Relaxed structures from a DFT study of these cases:
- interstitial Cl in CuAl (C2/m)
- off-center Cl on Al's site in CuAl (C2/m)
- off-center Cl on Cu's site in CuAl (C2/m)

They can include metastable forms and reference structures, such as a clean host or a free molecule. Learned potentials proposed many of the starting structures, and made any amorphous part.

A periodic cell (Al119ClCu120), relaxed in r2SCAN:
240
Lattice="-8.0556 -12.1939 -5.623 -8.0556 12.1939 -5.623 15.8991 0 -5.6252" pbc="T T T"
Cu -2.424 0.053 -15.552
Al -0.148 0.062 -14.248
Al -2.169 -2.032 -14.082
Al 3.812 4.056 -14.059
Al 3.82 -4.079 -14.046
Al 3.82 0.014 -14.046
Al -2.194 2.051 -14.044
Al 1.779 -2.032 -13.863
Al -4.202 -0.001 -13.856
Al 1.809 2.054 -13.83
Cu 5.697 -8.121 -12.603
Cu -0.294 -6.107 -12.593
Cu 5.703 -4.067 -12.593
Cu -0.299 -2.032 -12.61
Cu -6.283 0 -12.598
Cu 5.703 0.002 -12.593
Cu -0.294 2.042 -12.593
Cu 5.697 4.056 -12.603
Cu -0.294 6.1 -12.595
Cu 5.676 8.078 -12.606
Cu 4.057 -6.094 -12.515
Cu -1.945 -4.071 -12.538
Cu -7.922 -2.032 -12.534
Cu 4.042 -2.032 -12.543
Cu -1.945 0.006 -12.538
Cu -7.93 2.032 -12.529
Cu 4.057 2.03 -12.515
Cu -1.941 4.069 -12.527
Cu 4.024 6.072 -12.547
Al 6.335 -10.14 -11.268
Al 0.402 -8.132 -11.27
Al 6.398 -6.096 -11.268
Cu -4.131 -4.061 -11.254
Al 0.392 -4.065 -11.274
Al -5.582 -2.032 -11.276
Cu 1.846 -2.032 -11.258
Al 6.388 -2.032 -11.271
Al -11.574 0.003 -11.27
Cu -4.131 -0.004 -11.254
Al 0.392 0.001 -11.274
Al -5.584 2.029 -11.278
Al 6.398 2.032 -11.268
Al 0.402 4.068 -11.27
Al 6.335 6.075 -11.268
Al 0.415 8.131 -11.277
Al 3.298 -8.123 -11.221
Al -2.68 -6.097 -11.211
Cu 1.852 -6.098 -11.236
Al 3.3 -4.063 -11.218
Cu 7.842 -4.061 -11.246
Cu -10.121 -2.032 -11.246
Al -2.667 -2.032 -11.238
Al -8.674 -0.001 -11.226
Al 3.3 -0.002 -11.218
Cu 7.842 -0.003 -11.246
Cu -10.121 2.035 -11.248
Al -2.68 2.032 -11.211
Cu 1.852 2.033 -11.236
Cu -4.135 4.063 -11.247
Al 3.298 4.058 -11.221
Al -2.683 6.097 -11.223
Cu 1.855 6.104 -11.248
Al 3.356 8.132 -11.223
Cl 7.28 10.162 -11.245
Cu 5.643 -8.116 -9.958
Cu -0.342 -6.098 -9.962
Cu -6.329 -4.062 -9.97
Cu 5.645 -4.064 -9.963
Cu -6.329 -0.002 -9.97
Cu 5.645 -0.001 -9.963
Cu -12.304 2.038 -9.956
Cu -0.342 2.033 -9.962
Cu -6.327 4.06 -9.966
Cu 5.643 4.052 -9.958
Cu -0.342 6.099 -9.967
Cu 3.98 -10.133 -9.889
Cu -1.987 -8.131 -9.898
Cu 3.998 -6.091 -9.891
Cu -1.989 -4.062 -9.893
Cu -12.261 -2.032 -9.904
Cu -7.972 -2.032 -9.901
Cu -0.339 -2.032 -9.946
Cu 3.998 -2.032 -9.903
Cu -13.952 0.026 -9.886
Cu -1.989 -0.003 -9.893
Cu -7.974 2.028 -9.899
Cu 3.998 2.026 -9.891
Cu -1.987 4.066 -9.898
Cu 3.98 6.068 -9.889
Cu -1.984 8.13 -9.903
Cu 5.632 8.076 -9.929
Cu 4.006 10.162 -9.907
Al 1.902 -10.154 -8.65
Al -4.072 -8.125 -8.654
Al 7.895 -8.126 -8.651
Al -4.079 -4.061 -8.653
Al 7.899 -4.062 -8.651
Al 1.911 -2.032 -8.655
Al -4.079 -0.004 -8.653
Al 7.899 -0.002 -8.651
Al -4.072 4.061 -8.654
Al 7.895 4.061 -8.651
Al -10.08 6.069 -8.662
Al 1.902 6.09 -8.65
Al -4.071 8.13 -8.661
Al 1.914 10.162 -8.662
Al -10.062 -6.097 -8.648
Al 1.907 -6.098 -8.647
Al -10.042 -2.032 -8.63
Al -10.062 2.033 -8.648
Al 1.907 2.033 -8.647
Al 7.908 8.067 -8.625
Al -0.109 -8.129 -8.434
Al -6.089 -6.089 -8.443
Al 5.882 -6.091 -8.433
Al -0.107 -4.069 -8.435
Al 11.862 -4.059 -8.43
Al -6.093 -2.032 -8.438
Al 5.88 -2.032 -8.437
Al -0.107 0.005 -8.435
Al 11.862 -0.006 -8.43
Al -6.089 2.024 -8.443
Al 5.882 2.027 -8.433
Al -0.109 4.064 -8.434
Al 11.868 4.073 -8.436
Al -6.086 6.085 -8.447
Al 5.862 6.078 -8.421
Al -0.1 8.129 -8.443
Al -8.126 8.08 -8.25
Al -2.119 -10.162 -8.223
Al -8.108 -8.124 -8.22
Al 3.856 -8.114 -8.215
Al -2.124 -6.095 -8.222
Al 9.845 -6.097 -8.223
Al -8.108 -4.067 -8.22
Al 3.863 -4.063 -8.221
Al -2.128 -2.032 -8.215
Al 9.851 -2.032 -8.22
Al -8.108 0.003 -8.22
Al 3.863 -0.002 -8.221
Al -2.124 2.031 -8.222
Al 9.845 2.032 -8.223
Al 3.856 4.049 -8.215
Al -8.108 4.059 -8.22
Al -2.119 6.097 -8.223
Al 9.865 6.076 -8.207
Al 3.853 8.131 -8.233
Al -2.103 10.162 -8.231
Cu -4.205 -10.159 -6.981
Cu 1.769 -8.129 -6.969
Cu -4.212 -6.089 -6.974
Cu 1.773 -4.063 -6.972
Cu -4.214 -2.032 -6.977
Cu 7.763 -2.032 -6.976
Cu 1.773 -0.001 -6.972
Cu 13.732 0.052 -6.983
Cu -4.212 2.025 -6.974
Cu 7.761 2.03 -6.972
Cu 1.769 4.064 -6.969
Cu -4.205 6.094 -6.981
Cu 1.773 8.129 -6.975
Cu -4.181 10.162 -7.006
Cu -5.854 -8.109 -6.92
Cu 0.125 -6.096 -6.905
Cu -5.861 -4.064 -6.906
Cu 6.116 -4.062 -6.907
Cu 0.126 -2.032 -6.92
Cu 12.097 -2.032 -6.92
Cu -5.861 -0.001 -6.906
Cu 6.116 -0.003 -6.907
Cu 0.125 2.031 -6.905
Cu 12.079 2.058 -6.924
Cu -5.854 4.045 -6.92
Cu 6.114 4.06 -6.904
Cu 0.126 6.097 -6.906
Cu -5.854 8.11 -6.928
Al 2.47 -6.099 -5.656
Al 8.471 -0.002 -5.654
Al 2.47 2.034 -5.656
Al 2.471 6.1 -5.655
Cu -8.02 -12.004 -5.626
Al -6.537 -10.12 -5.607
Cu -8.056 -8.141 -5.624
Al -3.523 -8.127 -5.649
Al -0.617 -8.13 -5.598
Al -6.611 -6.097 -5.605
Cu -2.07 -6.099 -5.632
Al -3.517 -4.061 -5.643
Al -0.615 -4.063 -5.595
Cu 3.921 -4.066 -5.629
Al -6.606 -2.032 -5.6
Cu -2.069 -2.032 -5.613
Al 2.468 -2.032 -5.647
Al 5.372 -2.032 -5.602
Cu 9.916 -2.032 -5.627
Al -3.517 -0.004 -5.643
Al -0.615 -0.001 -5.595
Cu 3.921 0.001 -5.629
Al 11.412 -0.003 -5.6
Al -6.611 2.033 -5.605
Cu -2.07 2.034 -5.632
Al 5.373 2.032 -5.6
Cu 9.91 2.025 -5.625
Cu -8.056 4.076 -5.624
Al -3.523 4.063 -5.649
Al -0.617 4.065 -5.598
Cu 3.921 4.067 -5.624
Al -6.537 6.055 -5.607
Cu -2.065 6.095 -5.625
Cu -8.02 7.94 -5.626
Al -3.519 8.126 -5.647
Al -0.618 8.13 -5.603
Al -6.347 10.162 -5.596
Cu 7.718 -2.032 -4.352
Cu -5.91 -8.115 -4.268
Cu -4.267 -6.093 -4.341
Cu 0.077 -6.106 -4.277
Cu -5.914 -4.068 -4.276
Cu 1.729 -4.066 -4.344
Cu -4.274 -2.032 -4.345
Cu 0.076 -2.032 -4.271
Cu -5.914 0.003 -4.276
Cu 1.729 0.002 -4.344
Cu 6.072 -0.001 -4.28
Cu -4.267 2.028 -4.341
Cu 0.077 2.041 -4.277
Cu 7.713 2.031 -4.344
Cu -5.91 4.05 -4.268
Cu 1.728 4.069 -4.343
Cu -4.248 6.091 -4.333
Cu 0.081 6.101 -4.276
Cu -5.896 8.103 -4.263
Al -2.011 -2.032 -3.011
Al 3.985 -0.001 -3.038
Al -2.024 2.06 -3.039
Al 1.943 -2.032 -2.801
Al 7.956 0 -2.82
Al 1.97 2.045 -2.824
Al -0.07 0.049 -2.627
Cu 2.202 0.019 -1.305

A periodic cell (Al120ClCu119), relaxed in r2SCAN:
240
Lattice="-8.0556 -12.1939 -5.623 -8.0556 12.1939 -5.623 15.8991 0 -5.6252" pbc="T T T"
Cu -2.518 -0.03 -15.543
Al -0.153 -0.078 -14.265
Al -2.161 -2.023 -14.082
Al -2.18 2.016 -14.061
Al 3.83 4.107 -14.023
Al 1.809 -2.044 -13.851
Al 1.782 2.007 -13.858
Al -4.236 -0.028 -13.797
Cu 5.69 -8.073 -12.64
Cu -0.287 -6.091 -12.604
Cu 5.699 -4.06 -12.6
Cu -0.291 -2.048 -12.585
Cu -6.309 -0.004 -12.568
Cu 5.723 -0.008 -12.565
Cu -0.297 2.021 -12.604
Cu 5.709 4.088 -12.572
Cu -0.295 6.095 -12.592
Cu 5.69 8.158 -12.586
Cu 4.046 -6.09 -12.533
Cu -1.936 -4.058 -12.538
Cu -7.929 -2.039 -12.52
Cu 4.072 -2.047 -12.499
Cu -1.946 -0.005 -12.518
Cu -7.94 2.034 -12.501
Cu 4.046 2.034 -12.55
Cu -1.948 4.059 -12.534
Cu 4.062 6.111 -12.502
Al 5.789 -10.069 -11.285
Al 0.409 -8.127 -11.286
Cu 1.859 -6.106 -11.252
Al 6.362 -6.078 -11.262
Cu -4.13 -4.064 -11.254
Al 0.408 -4.069 -11.267
Al -5.585 -2.034 -11.276
Al 6.406 -2.043 -11.251
Al -11.577 0.002 -11.26
Al 0.393 -0.006 -11.277
Al -5.59 2.033 -11.261
Cu 1.852 2.025 -11.259
Al 6.397 2.044 -11.256
Al 0.398 4.057 -11.278
Al 6.407 6.136 -11.261
Al 0.398 8.122 -11.271
Al 6.413 10.259 -11.265
Al 3.33 -8.144 -11.232
Al -2.678 -6.095 -11.23
Al 3.303 -4.072 -11.216
Cu -10.107 -2.035 -11.245
Al -2.68 -2.032 -11.22
Cu 1.856 -2.036 -11.249
Al -8.67 -0.003 -11.206
Cu -4.141 -0.001 -11.227
Al 3.309 -0.002 -11.216
Cu -10.121 2.03 -11.231
Al -2.684 2.028 -11.219
Cu -4.14 4.064 -11.234
Al 3.303 4.065 -11.212
Al -2.687 6.093 -11.215
Cu 1.852 6.096 -11.24
Al 3.296 8.132 -11.211
Cu -0.335 -6.097 -9.969
Cu -6.324 -4.067 -9.971
Cu 5.638 -4.052 -9.959
Cu -12.279 -2.052 -9.961
Cu -0.339 -2.037 -9.956
Cu 5.65 0 -9.953
Cu -0.341 2.029 -9.952
Cu 5.651 4.08 -9.959
Cu -0.341 6.089 -9.962
Cu 5.64 8.154 -9.973
Cu -1.969 -8.124 -9.92
Cu 5.648 -8.086 -9.909
Cu 3.993 -6.1 -9.889
Cu -1.984 -4.068 -9.904
Cu -7.971 -2.04 -9.893
Cu 3.995 -2.033 -9.892
Cu -13.868 -0.04 -9.859
Cu -6.325 -0.002 -9.946
Cu -1.989 -0.002 -9.888
Cu -7.964 2.035 -9.891
Cu 3.999 2.035 -9.909
Cu -6.328 4.07 -9.947
Cu -1.987 4.059 -9.899
Cu 3.998 6.1 -9.891
Cu -1.984 8.121 -9.902
Cu 3.961 10.146 -9.881
Cu 3.897 -10.169 -9.785
Cu -12.158 2.024 -9.762
Al -4.052 -8.123 -8.68
Al -10.071 -6.077 -8.666
Al -4.07 -4.065 -8.658
Al 7.892 -4.065 -8.652
Al 1.909 -2.038 -8.651
Al 7.89 -0.016 -8.656
Al 1.912 2.032 -8.658
Al 7.894 4.088 -8.66
Al -4.072 8.129 -8.65
Al 7.903 8.129 -8.659
Al 1.853 -10.161 -8.612
Al 7.9 -8.115 -8.637
Al 1.904 -6.096 -8.648
Al -10.046 -2.05 -8.634
Al -4.071 0 -8.641
Al -9.987 2.042 -8.573
Al -4.074 4.069 -8.645
Al -10.067 6.114 -8.638
Al 1.91 6.096 -8.648
Al 1.887 10.143 -8.645
Al -6.084 -6.08 -8.451
Al -0.106 -8.127 -8.436
Al 5.872 -6.08 -8.42
Al -12.08 -4.069 -8.438
Al -0.106 -4.069 -8.436
Al 11.868 -4.069 -8.433
Al -6.084 -2.036 -8.442
Al 5.872 -2.036 -8.429
Al -12.024 -0.05 -8.394
Al -0.106 -0.004 -8.436
Al -6.088 2.038 -8.429
Al 5.876 2.038 -8.442
Al -0.106 4.064 -8.436
Al -6.091 6.113 -8.435
Al 5.879 6.113 -8.436
Al -0.106 8.126 -8.436
Al -0.106 12.186 -8.436
Al -2.065 -10.161 -8.259
Al 9.774 2.042 -8.299
Al -8.112 -8.115 -8.235
Al 3.84 -8.123 -8.191
Al -2.116 -6.096 -8.224
Al 9.859 -6.077 -8.206
Al -8.104 -4.065 -8.219
Al 3.857 -4.065 -8.214
Al 9.834 -2.05 -8.237
Al -2.122 -2.038 -8.22
Al -8.102 -0.016 -8.216
Al 3.859 0 -8.23
Al -2.124 2.032 -8.213
Al -8.107 4.088 -8.212
Al 3.862 4.069 -8.227
Al -2.122 6.096 -8.223
Al 9.855 6.114 -8.233
Al -8.115 8.129 -8.212
Al 3.86 8.129 -8.221
Al -2.099 10.143 -8.226
Cu -4.109 -10.169 -7.087
Cu 11.946 2.024 -7.109
Cu -5.86 -8.086 -6.962
Cu 1.756 -8.124 -6.951
Cu -4.205 -6.1 -6.982
Cu 1.772 -4.068 -6.967
Cu -4.207 -2.033 -6.979
Cu 7.759 -2.04 -6.978
Cu 1.776 -0.002 -6.983
Cu 13.656 -0.04 -7.012
Cu -4.211 2.035 -6.962
Cu 7.752 2.035 -6.981
Cu 1.775 4.059 -6.972
Cu -4.211 6.1 -6.98
Cu 1.772 8.121 -6.969
Cu -4.173 10.146 -6.99
Cu 0.123 -6.097 -6.902
Cu -5.85 -4.052 -6.912
Cu 6.112 -4.067 -6.9
Cu 12.067 -2.052 -6.91
Cu 0.127 -2.037 -6.915
Cu -5.862 0 -6.918
Cu 6.113 -0.002 -6.925
Cu 0.129 2.029 -6.919
Cu -5.863 4.08 -6.912
Cu 6.116 4.07 -6.924
Cu 0.128 6.089 -6.909
Cu -5.852 8.154 -6.898
Al -3.516 -4.072 -5.655
Al 2.468 -2.032 -5.651
Al -3.521 -0.002 -5.655
Al 8.458 -0.003 -5.665
Al 2.472 2.028 -5.652
Al -3.515 4.065 -5.66
Al 2.475 6.093 -5.656
Al -3.508 8.132 -5.66
Cl -8.056 -10.819 -5.623
Al -6.001 -10.069 -5.586
Al -3.542 -8.144 -5.639
Al -0.621 -8.127 -5.585
Cu -8.056 -8.048 -5.623
Al -6.574 -6.078 -5.61
Cu -2.071 -6.106 -5.619
Al 2.466 -6.095 -5.641
Cu -8.056 -4.091 -5.623
Al -0.62 -4.069 -5.604
Cu 3.918 -4.064 -5.617
Al -6.618 -2.043 -5.62
Cu -2.068 -2.036 -5.622
Al 5.373 -2.034 -5.595
Cu 9.895 -2.035 -5.627
Cu -8.056 -0.001 -5.623
Al -0.605 -0.006 -5.594
Cu 3.929 -0.001 -5.644
Al 11.365 0.002 -5.612
Al -6.609 2.044 -5.615
Cu -2.064 2.025 -5.613
Al 5.378 2.033 -5.61
Cu 9.909 2.03 -5.64
Cu -8.056 4.092 -5.623
Al -0.61 4.057 -5.594
Cu 3.927 4.064 -5.637
Al -6.62 6.136 -5.61
Cu -2.065 6.096 -5.631
Al -0.61 8.122 -5.601
Cu -8.056 8.219 -5.623
Al -6.625 10.259 -5.606
Cu -4.284 -2.047 -4.372
Cu 7.717 -2.039 -4.352
Cu 1.734 -0.005 -4.353
Cu 7.728 2.034 -4.37
Cu -4.274 6.111 -4.37
Cu -4.258 -6.09 -4.338
Cu 0.075 -6.091 -4.267
Cu -5.911 -4.06 -4.271
Cu 1.724 -4.058 -4.334
Cu 0.079 -2.048 -4.286
Cu -5.935 -0.008 -4.306
Cu 6.097 -0.004 -4.303
Cu -4.258 2.034 -4.321
Cu 0.085 2.021 -4.267
Cu -5.921 4.088 -4.299
Cu 1.736 4.059 -4.337
Cu 0.083 6.095 -4.279
Cu -5.902 8.158 -4.285
Cu -5.902 -8.073 -4.232
Al 4.024 -0.028 -3.075
Al -2.021 -2.044 -3.02
Al -1.994 2.007 -3.013
Al -4.087 -0.05 -2.852
Al 1.949 -2.023 -2.789
Al 1.968 2.016 -2.811
Al -4.042 4.107 -2.848
Al -0.06 -0.078 -2.606
Cu 2.306 -0.03 -1.328

A periodic cell (Al120ClCu119), relaxed in r2SCAN:
240
Lattice="-8.0556 -12.1939 -5.623 -8.0556 12.1939 -5.623 15.8991 0 -5.6252" pbc="T T T"
Cu -2.411 0 -15.59
Al -0.159 -0.003 -14.276
Al -2.179 -2.035 -14.062
Al -2.17 2.032 -14.053
Al 1.793 -2.037 -13.848
Al -4.189 -0.005 -13.844
Al 1.798 2.031 -13.845
Cu 5.73 -8.118 -12.587
Cu -0.297 -6.084 -12.598
Cu 5.701 -4.059 -12.605
Cu -0.297 -2.029 -12.599
Cu -6.278 -0.003 -12.586
Cu 5.68 -0.014 -12.621
Cu -0.291 2.025 -12.595
Cu 5.707 4.051 -12.603
Cu -0.291 6.07 -12.599
Cu 5.708 8.119 -12.588
Cu 4.074 -6.085 -12.527
Cu -1.943 -4.056 -12.523
Cu -7.926 -2.03 -12.535
Cu 4.037 -2.037 -12.541
Cu -1.942 -0.003 -12.532
Cu -7.938 2.032 -12.537
Cu 4.052 2.025 -12.534
Cu -1.931 4.056 -12.517
Cu 4.067 6.077 -12.524
Al 6.397 -10.165 -11.27
Cu 1.856 -6.089 -11.254
Al 6.411 -6.093 -11.266
Al 0.393 -4.058 -11.271
Al -5.586 -2.03 -11.264
Cu 1.842 -2.034 -11.25
Al 6.379 -2.041 -11.266
Al -11.574 -0.001 -11.281
Al 0.397 -0.002 -11.268
Cu -10.125 2.029 -11.25
Al -5.583 2.032 -11.273
Al 6.414 2.014 -11.288
Al 0.411 4.056 -11.268
Cu 1.857 6.093 -11.25
Al 6.4 6.088 -11.259
Al 0.41 8.117 -11.287
Al 3.306 8.133 -11.266
Al 6.379 10.162 -11.275
Al 0.397 -8.085 -11.2
Al 3.33 -8.123 -11.239
Al -2.696 -6.079 -11.202
Cu -4.137 -4.055 -11.24
Al 3.297 -4.066 -11.237
Cu -10.122 -2.03 -11.25
Al -2.682 -2.027 -11.217
Al -8.671 -0.001 -11.227
Cu -4.132 -0.001 -11.243
Al 3.296 -0.002 -11.232
Al -2.68 2.028 -11.218
Cu 1.858 2.025 -11.249
Cu -4.129 4.063 -11.241
Al 3.303 4.056 -11.225
Al -2.686 6.086 -11.208
Cu 7.842 8.125 -11.244
Cu 5.65 -8.131 -9.967
Cu -6.324 -4.055 -9.959
Cu 5.626 -4.079 -9.987
Cu -12.328 -2.032 -9.978
Cu -0.348 -2.027 -9.956
Cu -6.318 -0.003 -9.951
Cu 5.629 -0.004 -9.985
Cu -12.324 2.024 -9.972
Cu -0.338 2.032 -9.962
Cu -6.326 4.07 -9.971
Cu 5.632 4.054 -9.982
Cu -0.336 6.092 -9.964
Cu 5.643 8.127 -9.967
Cu 4.008 -10.153 -9.879
Cu -1.98 -8.136 -9.912
Cu -0.348 -6.073 -9.948
Cu 3.993 -6.106 -9.899
Cu -1.999 -4.052 -9.88
Cu -7.974 -2.033 -9.9
Cu 3.976 -2.036 -9.92
Cu -13.972 -0.003 -9.9
Cu -1.99 0.002 -9.889
Cu -7.975 2.031 -9.907
Cu 4.017 2.028 -9.892
Cu -1.984 4.058 -9.889
Cu 3.999 6.1 -9.908
Cu -1.982 8.127 -9.895
Cu 4 10.159 -9.914
Al 7.798 -0.661 -8.998
Al -4.072 -8.126 -8.655
Al 7.899 -8.134 -8.652
Al -10.043 -6.05 -8.653
Al 1.9 -6.118 -8.654
Al 7.845 -4.137 -8.689
Al -10.073 -2.039 -8.661
Cl 9.608 0.664 -8.674
Al -10.075 2.032 -8.664
Al 1.916 2.032 -8.66
Al -4.074 4.073 -8.656
Al 7.819 4.153 -8.691
Al 1.921 6.092 -8.653
Al -4.074 8.131 -8.653
Al 7.894 8.128 -8.651
Al 1.914 10.166 -8.657
Al 1.929 -10.15 -8.597
Al -4.088 -4.045 -8.632
Al 1.911 -2.025 -8.647
Al -4.074 -0.008 -8.642
Al -10.049 6.057 -8.645
Al -6.066 2.043 -8.467
Al 5.964 2.016 -8.465
Al -0.127 -8.112 -8.4
Al -6.086 -6.089 -8.437
Al 5.872 -6.116 -8.43
Al -12.084 -4.06 -8.441
Al -0.106 -4.055 -8.433
Al -6.109 -2.031 -8.408
Al -12.089 -0.006 -8.447
Al -0.103 0.001 -8.433
Al -12.083 4.051 -8.433
Al -0.106 4.065 -8.43
Al -6.095 6.107 -8.438
Al 5.848 6.112 -8.416
Al -0.095 8.129 -8.442
Al -0.102 12.185 -8.434
Al 5.716 -2.118 -8.345
Al -8.134 0.007 -8.268
Al -2.145 -10.17 -8.208
Al -8.093 -8.112 -8.224
Al 3.873 -8.131 -8.208
Al -2.125 -6.077 -8.213
Al 9.869 -6.105 -8.209
Al -8.102 -4.054 -8.214
Al 3.839 -4.116 -8.231
Al -2.13 -2.029 -8.201
Al 3.875 0.026 -8.22
Al -2.127 2.027 -8.22
Al -8.092 4.033 -8.212
Al 3.871 4.046 -8.221
Al -2.115 6.105 -8.22
Al 9.872 6.089 -8.216
Al -8.102 8.118 -8.22
Al 3.859 8.143 -8.226
Al -2.12 10.16 -8.219
Al 9.884 -2.376 -8.145
Al 9.879 2.785 -7.794
Cu -4.224 -10.162 -6.973
Cu 1.778 -8.125 -6.963
Cu -4.208 -6.1 -6.975
Cu 1.772 -4.064 -6.969
Cu 7.745 -2.077 -6.987
Cu 12.09 -2.015 -6.964
Cu 1.784 -0.002 -6.977
Cu 6.201 -0.001 -6.994
Cu 13.733 0.001 -6.982
Cu 1.783 4.07 -6.98
Cu -4.208 6.114 -6.984
Cu 1.778 8.136 -6.975
Cu -4.214 10.166 -6.981
Cu -5.854 -8.131 -6.91
Cu 0.131 -6.091 -6.902
Cu 6.113 -4.097 -6.884
Cu -5.864 -4.05 -6.885
Cu -4.231 -2.012 -6.925
Cu 0.134 -2.031 -6.906
Cu -5.867 0.001 -6.927
Cu -4.223 2.018 -6.938
Cu 0.148 2.034 -6.918
Cu 12.141 2.047 -6.907
Cu -5.852 4.089 -6.932
Cu 6.07 4.11 -6.896
Cu 0.139 6.107 -6.916
Cu -5.858 8.135 -6.905
Cu 7.663 2.146 -6.789
Cu -8.064 -0.022 -5.757
Al -3.512 -8.139 -5.652
Al -3.505 -4.072 -5.653
Al -6.577 2.028 -5.688
Cu -2.025 2.049 -5.662
Al 2.476 2.031 -5.654
Al -3.481 4.094 -5.702
Al -3.511 8.14 -5.656
Al -6.606 -10.167 -5.606
Cu -8.049 -8.137 -5.621
Al -0.613 -8.13 -5.588
Al -6.61 -6.11 -5.618
Cu -2.06 -6.103 -5.619
Al 2.476 -6.095 -5.649
Cu -8.045 -4.051 -5.63
Al -0.61 -4.064 -5.6
Cu 3.925 -4.063 -5.624
Cu -2.058 -2.032 -5.622
Al 2.478 -2.03 -5.649
Al 5.388 -2.025 -5.577
Cu 9.905 -2.019 -5.631
Al -3.539 0.006 -5.597
Al -0.619 0.002 -5.605
Cu 3.939 -0.003 -5.643
Al 8.426 0.006 -5.642
Al 11.368 0.011 -5.603
Al 5.355 2.025 -5.616
Cu -8.044 4.059 -5.629
Al -0.587 4.077 -5.605
Cu 3.912 4.071 -5.614
Al -6.603 6.1 -5.593
Cu -2.05 6.115 -5.631
Al 2.465 6.105 -5.649
Al -0.605 8.137 -5.605
Al -6.612 10.161 -5.601
Al -6.539 -1.963 -5.457
Cu 9.899 2.035 -5.488
Cu -4.258 -6.131 -4.355
Cu -4.154 2.13 -4.354
Cu -4.261 6.117 -4.363
Cu -5.91 -8.14 -4.275
Cu 0.085 -6.097 -4.275
Cu -5.9 -4.128 -4.282
Cu 1.735 -4.065 -4.343
Cu -4.231 -2.067 -4.284
Cu 0.092 -2.036 -4.283
Cu 7.72 -2.039 -4.34
Cu 1.723 -0.001 -4.344
Cu 6.067 0.008 -4.277
Cu 0.09 2.036 -4.283
Cu 7.713 2.041 -4.253
Cu -5.897 4.067 -4.283
Cu 1.736 4.07 -4.342
Cu 0.092 6.109 -4.278
Cu -5.914 8.136 -4.273
Al -1.976 -2.074 -3.021
Al 3.97 -0.004 -3.039
Al -1.989 2.046 -3.029
Al -3.957 -4.135 -2.851
Al -3.999 -0.017 -2.921
Al -3.883 4.125 -2.9
Al 1.958 -2.032 -2.813
Al 1.961 2.031 -2.819
Al -0.074 0.003 -2.606
Cu 2.19 -0.003 -1.287
Cu -0.005 -0.004 -0.004
